Relaxed structures: R3m GeTe(11-20) on P42/nmc HfO2(100)

2 cells of GeTe(11-20) on 3 of HfO2(100), with [2-201] along [011]; the film is strained by +4.9% and +1.3% in the plane and −1.2% along its normal. The learned potential PET-MAD placed the film on the substrate, for up to three pairs of terminations. DFT then relaxed up to 6 Å on each side of the interface, with the rest of the substrate held and the rest of the film rigid, and the same atoms of each slab alone.

The interface (22 Ge, 33 Hf, 66 O and 22 Te atoms), relaxed in r2SCAN+rVV10:
143
Lattice="3.5642 5.1523 0 -7.1284 5.1523 0 0 0 56" pbc="T T F"
O -5.347 6.063 7.336
O -1.782 6.063 7.336
O 1.782 6.063 7.336
O -1.783 3.343 7.401
O 1.781 3.343 7.401
O -1.783 8.495 7.401
Hf -0.001 2.046 7.676
Hf -3.565 7.199 7.676
Hf -0.001 7.199 7.676
Hf -5.346 4.676 8.941
Hf -1.782 4.676 8.941
Hf 1.782 4.676 8.941
O 0.001 0.693 9.188
O -3.565 3.313 9.235
O -0.001 3.313 9.235
O -3.563 5.846 9.188
O 0.001 5.846 9.188
O -3.565 8.465 9.235
O -5.348 4.135 11.001
O -1.784 4.135 11.001
O 1.78 4.135 11.001
O -1.782 1.568 11.157
Hf 0.002 2.522 11.167
O -5.346 6.72 11.157
O -1.782 6.72 11.157
Hf -3.562 7.675 11.167
Hf 0.002 7.675 11.167
O 0 1.038 12.84
O -3.564 3.615 12.84
O 0 3.614 12.84
Hf -5.346 5.152 12.84
Hf -1.782 5.152 12.84
Hf 1.782 5.152 12.84
O -3.564 6.191 12.84
O 0 6.191 12.84
O -3.564 8.767 12.84
O -1.782 1.538 14.623
Hf -3.564 2.576 14.623
Hf 0 2.576 14.623
O -5.346 4.114 14.623
O -1.782 4.114 14.623
O 1.782 4.114 14.623
O -5.346 6.69 14.623
O -1.782 6.69 14.623
Hf -3.564 7.728 14.623
O 0 1.038 16.405
O -3.564 3.615 16.405
O 0 3.614 16.405
Hf -5.346 5.152 16.405
Hf -1.782 5.152 16.405
Hf 1.782 5.152 16.405
O -3.564 6.191 16.405
O 0 6.191 16.405
O -3.564 8.767 16.405
O -1.782 1.538 18.187
Hf -3.564 2.576 18.187
Hf 0 2.576 18.187
O -5.346 4.114 18.187
O -1.782 4.114 18.187
O 1.782 4.114 18.187
O -5.346 6.69 18.187
O -1.782 6.69 18.187
Hf -3.564 7.728 18.187
O 0 1.038 19.969
O -3.564 3.615 19.969
O 0 3.614 19.969
Hf -5.346 5.152 19.969
Hf -1.782 5.152 19.969
Hf 1.782 5.152 19.969
O -3.564 6.191 19.969
O 0 6.191 19.969
O -3.564 8.767 19.969
O -1.766 1.608 21.602
Hf 0.001 2.579 21.709
O -1.789 6.703 21.705
Hf -3.556 7.696 21.685
Hf 0.001 7.659 21.687
O -5.42 4.149 21.765
O -1.651 4.144 21.804
O 1.725 4.162 21.787
O -5.359 6.705 21.792
O -3.6 3.568 23.449
O 0.085 6.109 23.503
O -3.631 8.632 23.498
O -0.161 0.919 23.608
O -3.54 6.039 23.581
O 0.141 3.491 23.71
Hf -1.751 4.95 23.712
Hf -5.383 5.019 23.685
Hf 1.78 4.853 23.751
Hf -0.089 7.588 25.11
O -1.845 3.599 25.246
O -5.424 6.596 25.192
Hf -3.497 7.433 25.158
Hf -0.23 2.232 25.252
O -1.706 6.352 25.259
O -1.79 8.88 25.271
O 2.381 3.94 25.618
O 1.577 6.266 25.6
Ge 2.158 4.973 27.157
Te -2.997 5.973 27.918
Te 0.395 3.021 28.015
Ge -1.061 7.842 28.084
Te -2.597 9.435 29.643
Ge -4.697 6.63 29.925
Ge -1.239 4.055 29.999
Te 0.631 6.918 30.001
Ge -1.216 7.951 31.893
Te -2.957 5.735 32.046
Te 0.561 3.152 32.068
Ge 2.219 5.364 32.282
Ge -1.12 3.993 34.105
Ge -4.685 6.569 34.105
Te 0.605 6.958 34.111
Te -2.96 9.534 34.111
Te 0.605 3.094 36.175
Ge 2.444 5.281 36.169
Te -2.96 5.67 36.175
Ge -1.12 7.857 36.169
Ge -1.12 3.993 38.233
Ge -4.685 6.569 38.233
Te 0.605 6.958 38.239
Te -2.96 9.534 38.239
Te 0.605 3.094 40.303
Ge 2.444 5.281 40.297
Te -2.96 5.67 40.303
Ge -1.12 7.857 40.297
Ge -1.12 3.993 42.361
Ge -4.685 6.569 42.361
Te 0.605 6.958 42.367
Te -2.96 9.534 42.367
Ge 2.335 5.253 44.331
Ge -1.229 7.83 44.331
Te 0.599 3.126 44.408
Te -2.965 5.702 44.408
Te 0.548 7.02 46.609
Te -3.016 9.596 46.609
Ge -1.226 4.178 46.75
Ge -4.79 6.754 46.75
Ge 2.153 5.397 48.392
Ge -1.411 7.973 48.392
Te 0.607 3.17 48.6
Te -2.957 5.746 48.6

The strained slab of R3m GeTe(11-20) alone (22 Ge and 22 Te atoms), relaxed in r2SCAN+rVV10:
44
Lattice="3.5642 5.1523 0 -7.1284 5.1523 0 0 0 34.56" pbc="T T F"
Te 0.621 3.214 6.948
Te -2.944 5.79 6.948
Ge 2.133 5.399 7.138
Ge -1.431 7.974 7.138
Ge -1.225 4.185 8.804
Ge -4.79 6.763 8.801
Te 0.558 7.042 8.921
Te -3.006 9.62 8.92
Te 0.633 3.178 11.092
Te -2.931 5.753 11.093
Ge 2.343 5.29 11.192
Ge -1.222 7.865 11.193
Ge -1.094 4.031 13.145
Ge -4.659 6.607 13.145
Te 0.631 6.996 13.151
Te -2.934 9.572 13.151
Te 0.631 3.132 15.215
Ge 2.47 5.319 15.209
Te -2.934 5.708 15.215
Ge -1.094 7.895 15.209
Ge -1.094 4.031 17.273
Ge -4.659 6.607 17.273
Te 0.631 6.996 17.279
Te -2.934 9.572 17.279
Te 0.631 3.132 19.343
Ge 2.47 5.319 19.337
Te -2.934 5.708 19.343
Ge -1.094 7.895 19.337
Ge -1.094 4.031 21.401
Ge -4.659 6.607 21.401
Te 0.631 6.996 21.407
Te -2.934 9.572 21.407
Te 0.625 3.164 23.448
Ge 2.361 5.291 23.371
Te -2.939 5.74 23.448
Ge -1.203 7.868 23.371
Te 0.574 7.058 25.649
Te -2.99 9.634 25.649
Ge -1.2 4.216 25.79
Ge -4.764 6.792 25.79
Ge 2.179 5.435 27.432
Ge -1.386 8.011 27.432
Te 0.633 3.207 27.64
Te -2.931 5.784 27.64
